Relaxed structures from a DFT study of Al(CH3)ClI adsorbed on Al-terminated Al3Ti(110)

They can include metastable forms and reference structures, such as a clean host or a free molecule. Learned potentials proposed many of the starting structures, and made any amorphous part.

A slab (Al67CClH3ITi18), relaxed in rev-vdW-DF2 with the first 48 atoms held:
91
Lattice="10.842 0 0 -2.7105 12.9145 0 0 0 25" pbc="T T F"
Al 1.355 2.152 6
Al 4.066 2.152 6
Al 6.776 2.152 6
Al 9.487 2.152 6
Al -1.355 6.457 6
Al 1.355 6.457 6
Al 4.066 6.457 6
Al 6.776 6.457 6
Al -1.355 10.762 6
Al 1.355 10.762 6
Al 4.066 10.762 6
Al 6.776 10.762 6
Al 0 0 7.355
Ti 2.711 0 7.355
Al 5.421 0 7.355
Ti 8.132 0 7.355
Ti 0 4.305 7.355
Al 2.71 4.305 7.355
Ti 5.421 4.305 7.355
Al 8.132 4.305 7.355
Al 0 8.61 7.355
Ti 2.711 8.61 7.355
Al 5.421 8.61 7.355
Ti 8.131 8.61 7.355
Al 1.355 2.152 8.71
Al 4.066 2.152 8.71
Al 6.776 2.152 8.71
Al 9.487 2.152 8.71
Al -1.355 6.457 8.71
Al 1.355 6.457 8.71
Al 4.066 6.457 8.71
Al 6.776 6.457 8.71
Al -1.355 10.762 8.71
Al 1.355 10.762 8.71
Al 4.066 10.762 8.71
Al 6.776 10.762 8.71
Ti 0 0 10.066
Al 2.711 0 10.066
Ti 5.421 0 10.066
Al 8.132 0 10.066
Al 0 4.305 10.066
Ti 2.71 4.305 10.066
Al 5.421 4.305 10.066
Ti 8.132 4.305 10.066
Ti 0 8.61 10.066
Al 2.711 8.61 10.066
Ti 5.421 8.61 10.066
Al 8.131 8.61 10.066
Al 1.355 2.151 11.41
Al 4.064 2.153 11.382
Al 6.77 2.159 11.425
Al 9.485 2.156 11.377
Al 1.354 6.459 11.404
Al 4.064 6.456 11.373
Al 6.77 6.452 11.431
Al 9.484 6.456 11.385
Al -1.351 10.76 11.41
Al 1.36 10.767 11.407
Al 4.07 10.762 11.409
Al 6.779 10.759 11.411
Ti 2.71 -0.001 12.778
Ti 8.142 0.005 12.77
Ti -0.008 4.307 12.772
Ti 5.394 4.305 12.818
Ti 2.712 8.616 12.777
Ti 8.143 8.598 12.78
Al 2.679 4.3 12.925
Al 5.431 0.026 12.976
Al 8.12 4.311 12.964
Al 0.009 8.626 12.958
Al 5.431 8.587 12.986
Al -2.705 12.896 12.968
Al 4.017 2.141 14
Al 9.509 2.148 14.017
Al -1.328 6.47 14.022
Al 4.02 6.465 13.98
Al 1.344 2.153 14.064
Al 1.347 6.458 14.055
Al -1.355 10.757 14.067
Al 1.363 10.766 14.062
Al 4.076 10.777 14.064
Al 6.778 10.755 14.067
Al 6.786 2.153 14.172
Al 6.802 6.47 14.184
Al 5.281 4.334 15.599
Cl 6.681 6.107 16.49
H 3.093 5.055 16.802
I 6.892 2.264 16.878
H 3.368 3.313 17.03
C 3.869 4.293 16.985
H 4.313 4.489 17.974

A slab (Al67CClH3ITi18), relaxed in rev-vdW-DF2 with the first 48 atoms held:
91
Lattice="10.842 0 0 -2.7105 12.9145 0 0 0 25" pbc="T T F"
Al 1.355 2.152 6
Al 4.066 2.152 6
Al 6.776 2.152 6
Al 9.487 2.152 6
Al -1.355 6.457 6
Al 1.355 6.457 6
Al 4.066 6.457 6
Al 6.776 6.457 6
Al -1.355 10.762 6
Al 1.355 10.762 6
Al 4.066 10.762 6
Al 6.776 10.762 6
Al 0 0 7.355
Ti 2.711 0 7.355
Al 5.421 0 7.355
Ti 8.132 0 7.355
Ti 0 4.305 7.355
Al 2.71 4.305 7.355
Ti 5.421 4.305 7.355
Al 8.132 4.305 7.355
Al 0 8.61 7.355
Ti 2.711 8.61 7.355
Al 5.421 8.61 7.355
Ti 8.131 8.61 7.355
Al 1.355 2.152 8.71
Al 4.066 2.152 8.71
Al 6.776 2.152 8.71
Al 9.487 2.152 8.71
Al -1.355 6.457 8.71
Al 1.355 6.457 8.71
Al 4.066 6.457 8.71
Al 6.776 6.457 8.71
Al -1.355 10.762 8.71
Al 1.355 10.762 8.71
Al 4.066 10.762 8.71
Al 6.776 10.762 8.71
Ti 0 0 10.066
Al 2.711 0 10.066
Ti 5.421 0 10.066
Al 8.132 0 10.066
Al 0 4.305 10.066
Ti 2.71 4.305 10.066
Al 5.421 4.305 10.066
Ti 8.132 4.305 10.066
Ti 0 8.61 10.066
Al 2.711 8.61 10.066
Ti 5.421 8.61 10.066
Al 8.131 8.61 10.066
Al 1.349 2.159 11.424
Al 4.064 2.156 11.376
Al 6.775 2.151 11.41
Al 9.485 2.153 11.382
Al 1.349 6.452 11.431
Al 4.063 6.456 11.385
Al 6.775 6.459 11.404
Al 9.485 6.456 11.373
Al -1.351 10.761 11.409
Al 1.358 10.759 11.411
Al 4.07 10.76 11.41
Al 6.781 10.767 11.407
Ti 2.721 0.005 12.77
Ti -0.027 4.305 12.818
Ti 5.413 4.307 12.772
Ti 2.721 8.598 12.78
Ti 8.133 8.615 12.777
Ti 5.421 12.913 12.778
Al 8.1 4.3 12.925
Al 0.009 0.026 12.976
Al 2.699 4.311 12.964
Al 0.01 8.586 12.986
Al 5.429 8.626 12.958
Al 2.716 12.896 12.968
Al 4.088 2.148 14.017
Al 9.438 2.14 13.999
Al 4.092 6.47 14.023
Al 9.441 6.464 13.98
Al 6.765 2.153 14.064
Al 6.768 6.457 14.055
Al -1.345 10.777 14.064
Al 1.357 10.754 14.067
Al 4.066 10.756 14.067
Al 6.784 10.765 14.062
Al 1.365 2.153 14.171
Al 1.38 6.47 14.185
Al -0.139 4.33 15.598
Cl 1.254 6.11 16.49
H 8.493 5.009 16.786
I 1.489 2.272 16.876
H 8.821 3.28 17.044
C 9.291 4.274 16.984
H 9.729 4.5 17.969

A slab (Al67CClH3ITi18), relaxed in rev-vdW-DF2 with the first 48 atoms held:
91
Lattice="10.842 0 0 -2.7105 12.9145 0 0 0 25" pbc="T T F"
Al 1.355 2.152 6
Al 4.066 2.152 6
Al 6.776 2.152 6
Al 9.487 2.152 6
Al -1.355 6.457 6
Al 1.355 6.457 6
Al 4.066 6.457 6
Al 6.776 6.457 6
Al -1.355 10.762 6
Al 1.355 10.762 6
Al 4.066 10.762 6
Al 6.776 10.762 6
Al 0 0 7.355
Ti 2.711 0 7.355
Al 5.421 0 7.355
Ti 8.132 0 7.355
Ti 0 4.305 7.355
Al 2.71 4.305 7.355
Ti 5.421 4.305 7.355
Al 8.132 4.305 7.355
Al 0 8.61 7.355
Ti 2.711 8.61 7.355
Al 5.421 8.61 7.355
Ti 8.131 8.61 7.355
Al 1.355 2.152 8.71
Al 4.066 2.152 8.71
Al 6.776 2.152 8.71
Al 9.487 2.152 8.71
Al -1.355 6.457 8.71
Al 1.355 6.457 8.71
Al 4.066 6.457 8.71
Al 6.776 6.457 8.71
Al -1.355 10.762 8.71
Al 1.355 10.762 8.71
Al 4.066 10.762 8.71
Al 6.776 10.762 8.71
Ti 0 0 10.066
Al 2.711 0 10.066
Ti 5.421 0 10.066
Al 8.132 0 10.066
Al 0 4.305 10.066
Ti 2.71 4.305 10.066
Al 5.421 4.305 10.066
Ti 8.132 4.305 10.066
Ti 0 8.61 10.066
Al 2.711 8.61 10.066
Ti 5.421 8.61 10.066
Al 8.131 8.61 10.066
Al 1.355 2.155 11.407
Al 4.069 2.153 11.406
Al 6.776 2.153 11.409
Al 9.489 2.151 11.411
Al 1.357 6.454 11.389
Al 4.062 6.47 11.395
Al 6.769 6.468 11.393
Al 9.483 6.458 11.41
Al -1.356 10.765 11.405
Al 1.353 10.758 11.384
Al 4.06 10.76 11.42
Al 6.776 10.763 11.382
Ti 2.712 0.005 12.776
Ti -0.008 4.298 12.776
Ti 5.417 4.3 12.758
Ti 2.685 8.62 12.801
Ti 8.132 8.617 12.77
Ti 5.433 12.901 12.78
Al -0.028 8.6 12.926
Al 5.42 8.618 12.916
Al 0.01 0.017 12.957
Al 2.712 4.306 12.979
Al 8.118 4.297 12.99
Al 2.723 12.896 12.984
Al 1.291 6.418 14.006
Al 1.305 10.797 13.996
Al 6.815 10.77 14.018
Al 6.774 2.142 14.068
Al 9.482 2.145 14.067
Al 1.355 2.153 14.064
Al 4.072 2.156 14.061
Al 4.017 6.493 14.085
Al 6.806 6.482 14.099
Al 9.475 6.463 14.06
Al -1.362 10.758 14.057
Al 4.117 10.796 14.162
Al 2.511 8.712 15.478
I 5.357 6.377 16.526
Cl 4.036 10.29 16.465
H 0.597 7.648 16.887
C 1.54 8.171 17.107
H 2.163 7.502 17.722
H 1.306 9.059 17.717

A slab (Al67CClH3ITi18), relaxed in rev-vdW-DF2 with the first 48 atoms held:
91
Lattice="10.842 0 0 -2.7105 12.9145 0 0 0 25" pbc="T T F"
Al 1.355 2.152 6
Al 4.066 2.152 6
Al 6.776 2.152 6
Al 9.487 2.152 6
Al -1.355 6.457 6
Al 1.355 6.457 6
Al 4.066 6.457 6
Al 6.776 6.457 6
Al -1.355 10.762 6
Al 1.355 10.762 6
Al 4.066 10.762 6
Al 6.776 10.762 6
Al 0 0 7.355
Ti 2.711 0 7.355
Al 5.421 0 7.355
Ti 8.132 0 7.355
Ti 0 4.305 7.355
Al 2.71 4.305 7.355
Ti 5.421 4.305 7.355
Al 8.132 4.305 7.355
Al 0 8.61 7.355
Ti 2.711 8.61 7.355
Al 5.421 8.61 7.355
Ti 8.131 8.61 7.355
Al 1.355 2.152 8.71
Al 4.066 2.152 8.71
Al 6.776 2.152 8.71
Al 9.487 2.152 8.71
Al -1.355 6.457 8.71
Al 1.355 6.457 8.71
Al 4.066 6.457 8.71
Al 6.776 6.457 8.71
Al -1.355 10.762 8.71
Al 1.355 10.762 8.71
Al 4.066 10.762 8.71
Al 6.776 10.762 8.71
Ti 0 0 10.066
Al 2.711 0 10.066
Ti 5.421 0 10.066
Al 8.132 0 10.066
Al 0 4.305 10.066
Ti 2.71 4.305 10.066
Al 5.421 4.305 10.066
Ti 8.132 4.305 10.066
Ti 0 8.61 10.066
Al 2.711 8.61 10.066
Ti 5.421 8.61 10.066
Al 8.131 8.61 10.066
Al 4.064 2.15 11.409
Al 6.775 2.146 11.408
Al 1.356 2.155 11.412
Al 9.488 2.154 11.411
Al 1.359 6.464 11.423
Al 4.067 6.464 11.376
Al 6.774 6.457 11.4
Al 9.485 6.457 11.382
Al -1.348 10.76 11.409
Al 1.36 10.763 11.374
Al 4.066 10.765 11.422
Al 6.782 10.766 11.4
Ti 8.145 -0.001 12.771
Ti -0.006 4.318 12.787
Ti 5.422 4.294 12.779
Ti 2.729 8.616 12.807
Ti 8.129 8.606 12.77
Ti 0.002 12.904 12.782
Al -0.007 8.562 12.909
Al 0.01 0.005 12.964
Al 2.698 4.309 13.005
Al 8.129 4.28 12.968
Al 5.432 8.64 12.975
Al 2.713 12.879 12.955
Al 4.103 6.424 13.989
Al 6.783 6.453 14.04
Al 9.46 6.45 14.032
Al 1.325 10.705 14.002
Al 6.801 10.776 14.05
Al 1.356 2.148 14.07
Al 4.067 2.137 14.063
Al 6.779 2.132 14.064
Al 9.493 2.148 14.067
Al -1.357 10.744 14.062
Al 1.332 6.482 14.17
Al 4.101 10.842 14.164
Al 3.11 8.534 15.566
Cl 3.489 10.77 16.471
H 5.46 8.013 16.575
H 4.426 6.575 16.819
I 0.898 7.401 16.833
C 4.432 7.677 16.795
H 4.176 8.017 17.813

A slab (Al67CClH3ITi18), relaxed in rev-vdW-DF2 with the first 48 atoms held:
91
Lattice="10.842 0 0 -2.7105 12.9145 0 0 0 25" pbc="T T F"
Al 1.355 2.152 6
Al 4.066 2.152 6
Al 6.776 2.152 6
Al 9.487 2.152 6
Al -1.355 6.457 6
Al 1.355 6.457 6
Al 4.066 6.457 6
Al 6.776 6.457 6
Al -1.355 10.762 6
Al 1.355 10.762 6
Al 4.066 10.762 6
Al 6.776 10.762 6
Al 0 0 7.355
Ti 2.711 0 7.355
Al 5.421 0 7.355
Ti 8.132 0 7.355
Ti 0 4.305 7.355
Al 2.71 4.305 7.355
Ti 5.421 4.305 7.355
Al 8.132 4.305 7.355
Al 0 8.61 7.355
Ti 2.711 8.61 7.355
Al 5.421 8.61 7.355
Ti 8.131 8.61 7.355
Al 1.355 2.152 8.71
Al 4.066 2.152 8.71
Al 6.776 2.152 8.71
Al 9.487 2.152 8.71
Al -1.355 6.457 8.71
Al 1.355 6.457 8.71
Al 4.066 6.457 8.71
Al 6.776 6.457 8.71
Al -1.355 10.762 8.71
Al 1.355 10.762 8.71
Al 4.066 10.762 8.71
Al 6.776 10.762 8.71
Ti 0 0 10.066
Al 2.711 0 10.066
Ti 5.421 0 10.066
Al 8.132 0 10.066
Al 0 4.305 10.066
Ti 2.71 4.305 10.066
Al 5.421 4.305 10.066
Ti 8.132 4.305 10.066
Ti 0 8.61 10.066
Al 2.711 8.61 10.066
Ti 5.421 8.61 10.066
Al 8.131 8.61 10.066
Al 1.354 2.151 11.41
Al 4.064 2.154 11.382
Al 6.77 2.16 11.424
Al 9.485 2.157 11.376
Al 1.354 6.459 11.404
Al 4.064 6.456 11.373
Al 6.77 6.453 11.431
Al 9.484 6.456 11.386
Al -1.351 10.76 11.41
Al 1.36 10.767 11.407
Al 4.07 10.762 11.409
Al 6.779 10.759 11.411
Ti 8.142 0.005 12.77
Ti -0.008 4.307 12.772
Ti 5.394 4.305 12.818
Ti 2.712 8.615 12.777
Ti 8.143 8.598 12.78
Ti 0 12.913 12.778
Al 2.679 4.299 12.925
Al 5.43 0.025 12.976
Al 8.12 4.311 12.964
Al 0.009 8.626 12.958
Al 5.431 8.586 12.986
Al -2.706 12.896 12.968
Al 4.016 2.14 14
Al 9.509 2.148 14.017
Al -1.329 6.47 14.023
Al 4.019 6.464 13.98
Al 1.344 2.153 14.064
Al 1.347 6.458 14.055
Al -1.355 10.756 14.067
Al 1.363 10.765 14.062
Al 4.076 10.777 14.063
Al 6.778 10.754 14.067
Al 6.786 2.154 14.171
Al 6.801 6.47 14.185
Al 5.284 4.329 15.597
Cl 6.666 6.116 16.491
H 3.034 4.93 16.754
I 6.932 2.282 16.875
C 3.87 4.248 16.98
H 3.455 3.232 17.074
H 4.289 4.53 17.959
